Relaxed structures: Pm-3m HoHg(110) on Fd-3m TiW(110) [bcc (110)]

3 cells of HoHg(110) on 2 of TiW(110), with [1-11] along [001]; the film is strained by +0.0% and +0.0% in the plane and +0.1% along its normal. The learned potential PET-MAD placed the film on the substrate, for up to three pairs of terminations. DFT then relaxed up to 6 Å on each side of the interface, with the rest of the substrate held and the rest of the film rigid, and the same atoms of each slab alone.

The interface (15 Hg, 15 Ho, 24 Ti and 24 W atoms), relaxed in r2SCAN+rVV10:
78
Lattice="0 6.3411 0 -8.9677 0 0 0 0 38.4" pbc="T T F"
Ti -6.725 3.147 7.038
Ti -2.241 3.147 7.038
Ti -4.483 4.777 7.041
Ti 0.001 4.777 7.041
W -6.725 0.003 7.219
W -2.241 0.003 7.219
W -4.484 1.574 7.224
W 0 1.574 7.224
Ti -6.726 1.586 9.322
Ti -2.243 1.586 9.322
W -4.485 3.178 9.282
W -0.001 3.178 9.282
W -6.726 4.745 9.282
W -2.242 4.745 9.282
Ti -4.485 6.337 9.323
Ti -0.001 6.337 9.323
W -6.726 0 11.543
W -2.242 0 11.543
W -4.484 1.585 11.543
W 0 1.585 11.543
Ti -6.726 3.171 11.543
Ti -2.242 3.171 11.543
Ti -4.484 4.756 11.543
Ti 0 4.756 11.543
Ti -4.484 0.011 13.792
Ti 0 0.01 13.788
Ti -6.724 1.586 13.785
Ti -2.251 1.586 13.774
W -4.492 3.174 13.778
W -0.002 3.166 13.773
W -6.726 4.767 13.776
W -2.246 4.76 13.774
W -6.726 0.033 16.019
W -2.238 0.004 16.016
W -4.494 1.599 16.026
W -0.005 1.591 16.001
Ti -6.74 3.191 16.026
Ti -2.242 3.151 15.985
Ti -4.493 4.777 15.99
Ti -0.006 4.765 15.98
W -0.009 3.223 18.134
W -4.45 3.239 18.168
W -2.266 4.658 18.171
W -6.709 4.81 18.196
Ti -4.517 6.303 18.226
Ti -0.053 6.319 18.177
Ti -2.269 1.587 18.276
Ti -6.697 1.654 18.308
Hg -1.742 6.129 20.641
Hg -4.543 1.571 20.664
Hg -7.405 3.391 20.692
Ho -1.452 2.965 20.832
Ho -4.564 4.702 20.846
Ho -7.607 0.178 20.87
Ho -3.085 0.563 23.297
Ho -6.09 2.587 23.324
Hg -0.101 1.608 23.403
Ho -0.11 4.774 23.43
Hg -3.116 3.682 23.471
Hg -6.044 5.779 23.489
Ho -7.56 0.526 25.944
Hg -4.571 1.583 25.944
Ho -1.582 2.64 25.944
Hg -7.56 3.696 25.944
Ho -4.571 4.753 25.944
Hg -1.582 5.81 25.944
Ho -3.077 0.521 28.575
Hg -0.094 1.587 28.607
Ho -6.066 2.635 28.575
Hg -3.083 3.701 28.607
Ho -0.087 4.748 28.575
Hg -6.073 5.815 28.607
Ho -7.569 0.528 31.214
Hg -4.579 1.583 31.23
Ho -1.591 2.641 31.214
Hg -7.569 3.697 31.23
Ho -4.58 4.755 31.214
Hg -1.59 5.81 31.23

The strained slab of Pm-3m HoHg(110) alone (15 Hg and 15 Ho atoms), relaxed in r2SCAN+rVV10:
30
Lattice="0 6.3411 0 -8.9677 0 0 0 0 24" pbc="T T F"
Ho -7.58 0.568 6.895
Hg -4.591 1.626 6.948
Ho -1.602 2.682 6.895
Hg -7.58 3.739 6.948
Ho -4.591 4.798 6.896
Hg -1.601 5.853 6.948
Hg -0.107 1.625 9.393
Hg -3.096 3.74 9.393
Hg -6.086 5.854 9.393
Ho -3.095 0.568 9.457
Ho -6.084 2.681 9.457
Ho -0.105 4.794 9.457
Ho -7.578 0.568 11.999
Hg -4.589 1.625 11.999
Ho -1.6 2.682 11.999
Hg -7.578 3.738 11.999
Ho -4.589 4.795 11.999
Hg -1.6 5.852 11.999
Ho -3.095 0.563 14.63
Ho -6.084 2.677 14.63
Ho -0.106 4.79 14.63
Hg -0.113 1.629 14.662
Hg -3.102 3.743 14.662
Hg -6.091 5.856 14.662
Ho -7.587 0.57 17.269
Hg -4.598 1.625 17.285
Ho -1.609 2.683 17.269
Hg -7.587 3.739 17.285
Ho -4.598 4.797 17.269
Hg -1.608 5.852 17.285
